Relaxed point defects in Mg4CdTe5 (P3m1)

Each is one defect in a periodic cell, named by the atoms that it adds and removes. Nearby atoms may have rearranged, and its site needn't be the most stable one. Unless it was free, the lattice is the bulk crystal's, which may come from another functional.

Au in place of one Cd atom (AuCd7Mg32Te40, charge +2, atomic moments summing to 0.7 μB), loosely relaxed in r2SCAN+rVV10:
80
Lattice="9.1393 0 0 4.5697 7.9149 0 0 0 37.2344" pbc="T T T"
Te 4.589 2.654 0.875
Te 9.165 2.657 0.876
Te 6.884 6.616 0.872
Te 11.441 6.613 0.876
Mg 4.556 2.619 3.67
Mg 9.128 2.622 3.67
Mg 6.845 6.579 3.668
Mg 11.41 6.577 3.671
Te 2.277 3.943 4.599
Te 6.844 3.943 4.594
Te 4.561 7.899 4.594
Te 9.131 7.9 4.599
Mg 0.031 0.027 7.385
Mg 4.601 0.027 7.388
Mg 2.316 3.984 7.389
Mg 6.886 3.985 7.385
Te 4.602 2.664 8.312
Te 9.17 2.664 8.311
Te 6.886 6.622 8.311
Te 11.456 6.622 8.312
Mg 4.552 2.617 11.096
Mg 9.122 2.618 11.097
Mg 6.839 6.577 11.097
Mg 11.406 6.577 11.096
Te 6.837 3.939 12.023
Te 11.409 3.939 12.022
Te 9.124 7.896 12.034
Te 13.693 7.895 12.022
Mg 0.032 0.02 14.798
Mg 4.602 0.029 14.813
Mg 2.319 3.987 14.797
Mg 6.882 3.989 14.798
Te 4.603 2.672 15.73
Te 9.173 2.664 15.696
Te 6.887 6.624 15.73
Te 11.461 6.621 15.729
Cd 4.507 2.592 18.528
Cd 9.078 2.587 18.483
Cd 6.786 6.541 18.53
Cd 11.365 6.543 18.527
Te 6.837 3.92 19.573
Te 11.375 3.922 19.576
Te 9.108 7.889 19.552
Te 13.674 7.904 19.574
Mg 4.608 0.034 22.331
Mg 0.029 0.034 22.363
Mg 6.89 3.984 22.362
Mg 11.425 3.974 22.365
Te 4.591 2.673 23.207
Te 6.896 6.631 23.187
Te 11.454 6.617 23.213
Te 9.15 2.655 23.359
Cd 4.49 2.567 26.006
Cd 11.34 6.537 26.014
Cd 6.846 6.577 25.983
Au 8.984 2.527 26.128
Te 11.286 3.87 26.993
Te 6.874 3.961 26.971
Te 4.586 7.906 26.972
Te 9.129 7.901 27.069
Mg 0.044 0.027 29.828
Mg 6.901 3.991 29.834
Mg 4.599 0.023 29.883
Mg 11.411 3.958 29.864
Te 9.15 2.646 30.73
Te 4.6 2.685 30.666
Te 6.883 6.62 30.711
Te 11.472 6.61 30.67
Mg 4.563 2.636 33.505
Mg 9.126 2.616 33.546
Mg 6.844 6.578 33.535
Mg 11.426 6.577 33.507
Te 2.275 3.942 34.394
Te 6.84 3.939 34.41
Te 4.557 7.89 34.413
Te 9.137 7.905 34.375
Mg 0.02 0.015 37.217
Mg 4.595 0.021 37.19
Mg 2.309 3.977 37.201
Mg 6.874 3.974 37.215

Au in place of one Cd atom (AuCd17Mg72Te90, charge -1), relaxed in r2SCAN+rVV10:
180
Lattice="13.709 0 0 6.8545 11.8723 0 0 0 37.2344" pbc="T T T"
Te 4.576 2.645 0.88
Te 9.146 2.645 0.881
Te 13.716 2.649 0.879
Te 6.861 6.6 0.88
Te 11.43 6.605 0.881
Te 16.002 6.605 0.88
Te 9.149 10.559 0.877
Te 13.721 10.561 0.879
Te 18.289 10.561 0.88
Mg 4.556 2.631 3.676
Mg 9.128 2.629 3.676
Mg 13.697 2.631 3.675
Mg 6.842 6.588 3.676
Mg 11.411 6.586 3.677
Mg 15.982 6.587 3.676
Mg 9.128 10.546 3.674
Mg 13.698 10.545 3.675
Mg 18.268 10.545 3.676
Te 6.842 3.948 4.579
Te 11.413 3.948 4.584
Te 15.981 3.949 4.584
Te 9.127 7.909 4.581
Te 13.696 7.906 4.58
Te 18.266 7.907 4.582
Te 11.413 11.865 4.581
Te 15.982 11.863 4.583
Te 20.553 11.866 4.581
Mg 0.007 0.012 7.385
Mg 4.575 0.009 7.384
Mg 9.147 0.007 7.386
Mg 2.289 3.964 7.388
Mg 6.861 3.966 7.382
Mg 11.434 3.965 7.388
Mg 4.576 7.925 7.385
Mg 9.146 7.925 7.385
Mg 13.717 7.924 7.383
Te 4.578 2.646 8.283
Te 9.145 2.646 8.281
Te 13.715 2.645 8.291
Te 6.861 6.605 8.281
Te 11.432 6.606 8.28
Te 16.001 6.604 8.283
Te 9.145 10.562 8.283
Te 13.714 10.561 8.283
Te 18.288 10.562 8.284
Mg 4.547 2.626 11.093
Mg 9.12 2.627 11.09
Mg 13.69 2.625 11.107
Mg 6.834 6.582 11.091
Mg 11.408 6.582 11.09
Mg 15.978 6.579 11.093
Mg 9.121 10.542 11.093
Mg 13.693 10.54 11.093
Mg 18.263 10.541 11.093
Te 6.833 3.944 11.983
Te 11.398 3.948 11.975
Te 15.977 3.947 11.988
Te 9.121 7.9 11.979
Te 13.693 7.902 11.985
Te 18.26 7.903 11.985
Te 11.409 11.858 11.987
Te 15.977 11.86 11.986
Te 20.545 11.853 11.981
Mg 4.566 0.013 14.803
Mg 9.146 0.008 14.802
Mg 13.707 0.041 14.803
Mg 11.45 3.945 14.799
Mg 6.851 3.958 14.8
Mg 15.973 3.952 14.813
Mg 9.144 7.923 14.793
Mg 13.714 7.914 14.801
Mg 18.272 7.922 14.801
Te 4.57 2.647 15.682
Te 9.139 2.647 15.67
Te 13.708 2.646 15.665
Te 6.856 6.603 15.673
Te 11.424 6.599 15.665
Te 15.997 6.602 15.683
Te 9.135 10.559 15.665
Te 13.709 10.559 15.67
Te 18.284 10.558 15.672
Au 13.4 2.456 18.365
Cd 9.121 2.646 18.52
Cd 4.429 2.663 18.541
Cd 11.387 6.537 18.511
Cd 15.952 6.457 18.541
Cd 6.813 6.57 18.519
Cd 9.077 10.545 18.51
Cd 13.681 10.529 18.514
Cd 18.285 10.53 18.522
Te 15.775 3.829 19.43
Te 13.686 0.014 19.47
Te 6.795 3.926 19.483
Te 11.422 3.923 19.47
Te 9.112 7.898 19.486
Te 13.685 7.888 19.481
Te 18.223 7.879 19.486
Te 11.396 11.86 19.48
Te 15.974 11.858 19.483
Mg 13.719 0.028 22.228
Mg 2.308 3.976 22.164
Mg 11.444 3.967 22.227
Mg 4.576 0.014 22.261
Mg 9.151 0.014 22.265
Mg 6.869 3.969 22.261
Mg 4.579 7.93 22.264
Mg 9.151 7.931 22.266
Mg 13.72 7.926 22.262
Te 13.735 2.664 23.147
Te 4.578 2.657 23.158
Te 9.156 2.653 23.169
Te 6.867 6.609 23.173
Te 11.435 6.607 23.168
Te 16.006 6.6 23.159
Te 9.143 10.571 23.168
Te 13.718 10.567 23.172
Te 18.295 10.57 23.166
Cd 13.695 2.625 25.949
Cd 4.548 2.627 25.971
Cd 9.123 2.624 25.981
Cd 6.835 6.579 25.989
Cd 11.406 6.576 25.981
Cd 15.978 6.573 25.972
Cd 9.118 10.537 25.982
Cd 13.691 10.536 25.99
Cd 18.263 10.538 25.98
Te 6.84 3.944 27.005
Te 11.418 3.942 27.001
Te 15.98 3.944 27.003
Te 9.129 7.904 27.007
Te 13.7 7.9 27.004
Te 18.263 7.905 27.005
Te 11.41 11.866 27.001
Te 15.982 11.862 27.007
Te 20.551 11.87 26.998
Mg 0.015 0.015 29.777
Mg 4.581 0.014 29.781
Mg 9.154 0.012 29.786
Mg 2.298 3.969 29.78
Mg 6.869 3.971 29.784
Mg 11.44 3.968 29.78
Mg 4.582 7.929 29.785
Mg 9.152 7.929 29.786
Mg 13.722 7.927 29.784
Te 13.723 2.65 30.707
Te 4.583 2.652 30.706
Te 9.154 2.651 30.707
Te 6.867 6.609 30.708
Te 11.437 6.606 30.705
Te 16.007 6.607 30.707
Te 9.151 10.567 30.707
Te 13.72 10.566 30.706
Te 18.297 10.567 30.706
Mg 4.558 2.629 33.49
Mg 9.13 2.628 33.49
Mg 13.699 2.628 33.489
Mg 6.843 6.587 33.492
Mg 11.412 6.584 33.49
Mg 15.982 6.585 33.491
Mg 9.128 10.545 33.491
Mg 13.697 10.542 33.49
Mg 18.27 10.545 33.49
Te 6.844 3.947 34.411
Te 11.414 3.946 34.413
Te 15.982 3.947 34.412
Te 9.128 7.906 34.411
Te 13.696 7.904 34.412
Te 18.266 7.906 34.411
Te 11.413 11.864 34.411
Te 15.982 11.861 34.41
Te 20.553 11.864 34.414
Mg 0.01 0.01 37.203
Mg 4.58 0.007 37.201
Mg 9.15 0.008 37.199
Mg 2.293 3.967 37.201
Mg 6.861 3.963 37.201
Mg 11.43 3.967 37.202
Mg 4.578 7.923 37.201
Mg 9.145 7.921 37.201
Mg 13.716 7.922 37.201

Au in place of one Cd atom (AuCd17Mg72Te90, atomic moments summing to 0.7 μB), relaxed in r2SCAN+rVV10:
180
Lattice="13.709 0 0 6.8545 11.8723 0 0 0 37.2344" pbc="T T T"
Te 4.576 2.644 0.896
Te 9.147 2.645 0.897
Te 13.716 2.647 0.899
Te 6.862 6.6 0.897
Te 11.432 6.603 0.898
Te 16.003 6.603 0.898
Te 9.148 10.558 0.9
Te 13.719 10.56 0.898
Te 18.287 10.559 0.901
Mg 4.562 2.631 3.691
Mg 9.133 2.629 3.692
Mg 13.701 2.63 3.692
Mg 6.845 6.588 3.693
Mg 11.416 6.587 3.692
Mg 15.983 6.587 3.693
Mg 9.131 10.544 3.694
Mg 13.7 10.545 3.693
Mg 18.27 10.544 3.694
Te 6.848 3.95 4.598
Te 11.418 3.949 4.601
Te 15.986 3.949 4.6
Te 9.132 7.906 4.601
Te 13.7 7.908 4.6
Te 18.269 7.906 4.6
Te 11.415 11.865 4.599
Te 15.987 11.863 4.601
Te 20.556 11.865 4.598
Mg 0.014 0.011 7.393
Mg 4.581 0.008 7.395
Mg 9.154 0.008 7.397
Mg 2.294 3.965 7.395
Mg 6.868 3.966 7.394
Mg 11.438 3.964 7.396
Mg 4.581 7.925 7.396
Mg 9.152 7.924 7.396
Mg 13.719 7.922 7.395
Te 4.581 2.648 8.3
Te 9.152 2.647 8.305
Te 13.721 2.645 8.308
Te 6.866 6.603 8.303
Te 11.435 6.602 8.305
Te 16.004 6.603 8.302
Te 9.149 10.561 8.305
Te 13.72 10.56 8.302
Te 18.296 10.563 8.306
Mg 4.564 2.629 11.097
Mg 9.139 2.629 11.102
Mg 13.703 2.626 11.106
Mg 6.849 6.585 11.099
Mg 11.419 6.581 11.101
Mg 15.986 6.584 11.098
Mg 9.131 10.545 11.101
Mg 13.704 10.543 11.098
Mg 18.277 10.546 11.103
Te 2.281 3.948 12.005
Te 6.851 3.945 12.01
Te 11.421 3.947 12.014
Te 4.563 7.905 12.006
Te 9.134 7.905 12.004
Te 13.703 7.905 12.009
Te 6.852 11.863 12.015
Te 11.419 11.863 12.008
Te 15.989 11.862 12.012
Mg 4.584 0.009 14.804
Mg 9.164 0.015 14.811
Mg 13.735 0.051 14.817
Mg 6.878 3.965 14.807
Mg 11.485 3.954 14.817
Mg 15.982 3.951 14.804
Mg 4.585 7.927 14.804
Mg 9.157 7.924 14.8
Mg 13.726 7.92 14.806
Te 4.58 2.651 15.696
Te 9.17 2.656 15.706
Te 6.87 6.605 15.695
Te 11.439 6.605 15.691
Te 16.01 6.596 15.699
Te 9.155 10.56 15.689
Te 13.729 10.563 15.694
Te 18.307 10.566 15.696
Te 13.731 2.648 15.753
Au 13.601 2.548 18.506
Cd 4.482 2.59 18.518
Cd 9.178 2.636 18.531
Cd 15.927 6.521 18.522
Cd 6.829 6.571 18.521
Cd 11.394 6.569 18.517
Cd 9.11 10.515 18.514
Cd 13.709 10.537 18.516
Cd 18.305 10.554 18.523
Te 0.04 0.036 19.519
Te 6.818 3.92 19.507
Te 15.834 3.854 19.494
Te 11.506 3.955 19.52
Te 9.115 7.885 19.528
Te 13.687 7.905 19.526
Te 18.236 7.88 19.509
Te 11.414 11.835 19.527
Te 16.008 11.867 19.524
Mg 0.016 0.002 22.302
Mg 4.578 0.007 22.321
Mg 9.153 0.011 22.318
Mg 15.966 3.946 22.307
Mg 6.854 3.968 22.311
Mg 11.434 3.973 22.308
Mg 4.574 7.918 22.311
Mg 9.147 7.923 22.319
Mg 13.717 7.925 22.32
Te 13.698 2.631 23.218
Te 4.563 2.652 23.193
Te 9.143 2.653 23.198
Te 6.86 6.603 23.205
Te 11.433 6.608 23.21
Te 16 6.589 23.194
Te 9.15 10.559 23.21
Te 13.721 10.563 23.207
Te 18.291 10.557 23.197
Cd 4.54 2.619 26.026
Cd 9.117 2.622 26.029
Cd 13.68 2.619 26.038
Cd 6.833 6.575 26.033
Cd 11.403 6.579 26.034
Cd 15.973 6.574 26.027
Cd 9.118 10.532 26.033
Cd 13.691 10.532 26.036
Cd 18.261 10.535 26.027
Te 6.831 3.938 27.031
Te 11.401 3.945 27.038
Te 15.971 3.942 27.032
Te 9.12 7.898 27.036
Te 13.695 7.897 27.034
Te 18.26 7.9 27.029
Te 11.407 11.855 27.029
Te 15.98 11.858 27.03
Te 20.546 11.856 27.033
Mg 0.01 0.009 29.82
Mg 4.579 0.009 29.819
Mg 9.152 0.01 29.82
Mg 2.294 3.966 29.822
Mg 6.865 3.966 29.821
Mg 11.433 3.967 29.826
Mg 4.58 7.924 29.82
Mg 9.149 7.924 29.823
Mg 13.72 7.924 29.823
Te 4.58 2.647 30.726
Te 9.148 2.646 30.729
Te 13.717 2.645 30.726
Te 6.864 6.604 30.728
Te 11.434 6.606 30.728
Te 16.004 6.605 30.727
Te 9.148 10.561 30.726
Te 13.719 10.564 30.724
Te 18.291 10.561 30.726
Mg 4.557 2.627 33.517
Mg 9.126 2.626 33.52
Mg 13.697 2.627 33.518
Mg 6.843 6.586 33.519
Mg 11.412 6.584 33.519
Mg 15.982 6.584 33.518
Mg 9.127 10.543 33.517
Mg 13.698 10.542 33.516
Mg 18.269 10.543 33.518
Te 6.842 3.947 34.431
Te 11.413 3.946 34.43
Te 15.982 3.946 34.43
Te 9.129 7.906 34.43
Te 13.698 7.904 34.429
Te 18.267 7.905 34.43
Te 11.413 11.861 34.429
Te 15.983 11.861 34.431
Te 20.553 11.863 34.432
Mg 0.009 0.007 37.227
Mg 4.578 0.005 37.223
Mg 9.149 0.006 37.224
Mg 2.292 3.965 37.223
Mg 6.861 3.963 37.224
Mg 11.432 3.965 37.223
Mg 4.579 7.922 37.224
Mg 9.146 7.921 37.224
Mg 13.717 7.922 37.223

Au in place of one Cd atom (AuCd17Mg72Te90, charge +1), relaxed in r2SCAN+rVV10:
180
Lattice="13.709 0 0 6.8545 11.8723 0 0 0 37.2344" pbc="T T T"
Mg 0.006 0.004 -0.001
Te 4.575 2.64 0.897
Te 9.143 2.642 0.897
Te 13.713 2.644 0.9
Te 6.861 6.599 0.901
Te 11.432 6.601 0.899
Te 16.002 6.601 0.899
Te 9.145 10.555 0.901
Te 13.718 10.558 0.899
Te 18.285 10.556 0.902
Mg 4.567 2.635 3.69
Mg 9.136 2.632 3.691
Mg 13.704 2.635 3.692
Mg 6.85 6.593 3.694
Mg 11.42 6.591 3.692
Mg 15.991 6.591 3.693
Mg 9.137 10.547 3.693
Mg 13.707 10.55 3.692
Mg 18.274 10.546 3.696
Te 2.281 3.952 4.602
Te 6.853 3.954 4.603
Te 11.42 3.953 4.603
Te 9.136 7.91 4.606
Te 13.707 7.912 4.601
Te 18.274 7.91 4.611
Te 6.852 11.867 4.599
Te 11.422 11.868 4.602
Te 15.992 11.868 4.607
Mg 0.009 0.004 7.384
Mg 4.577 0.006 7.389
Mg 9.148 0.005 7.393
Mg 2.294 3.958 7.388
Mg 6.865 3.964 7.39
Mg 11.435 3.961 7.39
Mg 4.579 7.919 7.397
Mg 9.149 7.921 7.392
Mg 13.72 7.92 7.388
Te 4.581 2.644 8.315
Te 9.149 2.644 8.312
Te 13.718 2.637 8.306
Te 6.865 6.601 8.314
Te 11.435 6.6 8.305
Te 16.002 6.595 8.312
Te 9.145 10.559 8.308
Te 13.716 10.558 8.311
Te 18.289 10.559 8.311
Mg 4.564 2.629 11.096
Mg 9.138 2.629 11.092
Mg 13.705 2.625 11.087
Mg 6.847 6.582 11.096
Mg 11.425 6.589 11.086
Mg 15.988 6.585 11.095
Mg 9.139 10.545 11.088
Mg 13.707 10.548 11.093
Mg 18.278 10.543 11.091
Te 6.85 3.943 12.03
Te 15.984 3.944 12.036
Te 11.425 3.951 12.01
Te 4.563 7.906 12.026
Te 9.135 7.904 12.005
Te 13.708 7.91 12.021
Te 6.855 11.86 12.012
Te 11.422 11.866 12.024
Te 15.997 11.864 12.02
Mg 0.038 0.02 14.787
Mg 4.594 0.014 14.801
Mg 9.176 0.021 14.797
Mg 15.952 3.937 14.816
Mg 6.858 3.967 14.808
Mg 11.47 3.969 14.785
Mg 4.585 7.911 14.803
Mg 9.158 7.92 14.779
Mg 13.734 7.926 14.8
Te 4.554 2.651 15.728
Te 9.16 2.662 15.704
Te 6.873 6.603 15.711
Te 11.443 6.61 15.697
Te 16.003 6.58 15.726
Te 9.169 10.552 15.699
Te 13.743 10.571 15.704
Te 18.309 10.555 15.7
Te 13.667 2.603 15.792
Cd 4.472 2.572 18.536
Cd 9.17 2.627 18.508
Au 13.668 2.593 18.533
Cd 15.904 6.526 18.536
Cd 6.819 6.556 18.523
Cd 11.39 6.608 18.506
Cd 9.137 10.486 18.506
Cd 18.3 10.548 18.505
Cd 13.729 10.553 18.51
Te 9.183 0.009 19.543
Te 0.074 0.056 19.495
Te 6.821 3.911 19.521
Te 11.532 3.974 19.494
Te 18.238 7.88 19.524
Te 11.425 11.829 19.549
Te 15.835 3.858 19.586
Te 9.106 7.877 19.558
Te 13.688 7.926 19.551
Mg 0.052 0.014 22.313
Mg 9.176 0.022 22.343
Mg 6.877 3.981 22.333
Mg 11.47 3.993 22.319
Mg 4.594 7.922 22.333
Mg 4.596 0.01 22.351
Mg 15.986 3.957 22.403
Mg 9.163 7.93 22.362
Mg 13.729 7.938 22.352
Te 13.708 2.631 23.243
Te 4.592 2.654 23.205
Te 9.173 2.668 23.191
Te 6.874 6.61 23.221
Te 11.451 6.615 23.232
Te 16.014 6.609 23.212
Te 9.168 10.567 23.233
Te 13.745 10.576 23.219
Te 18.32 10.566 23.191
Cd 4.55 2.617 26.046
Cd 9.13 2.627 26.037
Cd 18.278 10.541 26.036
Cd 13.685 2.624 26.079
Cd 6.839 6.577 26.06
Cd 11.412 6.587 26.068
Cd 15.98 6.579 26.051
Cd 9.132 10.537 26.072
Cd 13.704 10.533 26.056
Te 6.844 3.938 27.035
Te 15.987 3.948 27.045
Te 18.269 7.909 27.035
Te 11.427 11.86 27.046
Te 15.997 11.864 27.03
Te 11.406 3.953 27.055
Te 9.128 7.902 27.053
Te 13.708 7.902 27.051
Te 6.848 11.861 27.053
Mg 9.156 0.009 29.844
Mg 6.867 3.964 29.847
Mg 4.581 7.923 29.846
Mg 0.013 0.006 29.859
Mg 4.583 0.007 29.854
Mg 2.296 3.963 29.857
Mg 11.432 3.967 29.862
Mg 9.149 7.921 29.86
Mg 13.722 7.923 29.858
Te 4.584 2.646 30.729
Te 9.147 2.644 30.731
Te 13.718 2.645 30.73
Te 6.863 6.6 30.729
Te 11.436 6.606 30.735
Te 16.008 6.602 30.728
Te 9.152 10.561 30.732
Te 13.726 10.563 30.727
Te 18.291 10.56 30.726
Mg 4.565 2.634 33.533
Mg 9.136 2.631 33.535
Mg 13.706 2.632 33.535
Mg 6.849 6.589 33.534
Mg 11.417 6.589 33.537
Mg 15.989 6.594 33.532
Mg 9.136 10.548 33.535
Mg 13.707 10.549 33.532
Mg 18.278 10.549 33.531
Te 6.851 3.95 34.43
Te 11.421 3.95 34.43
Te 15.99 3.956 34.428
Te 9.132 7.91 34.432
Te 13.702 7.91 34.429
Te 18.276 7.913 34.428
Te 6.853 11.867 34.433
Te 11.421 11.868 34.428
Te 15.994 11.865 34.431
Mg 4.576 0.001 37.229
Mg 9.148 0.004 37.23
Mg 2.29 3.962 37.229
Mg 6.859 3.961 37.229
Mg 11.429 3.962 37.23
Mg 4.578 7.919 37.229
Mg 9.145 7.918 37.231
Mg 13.717 7.92 37.229
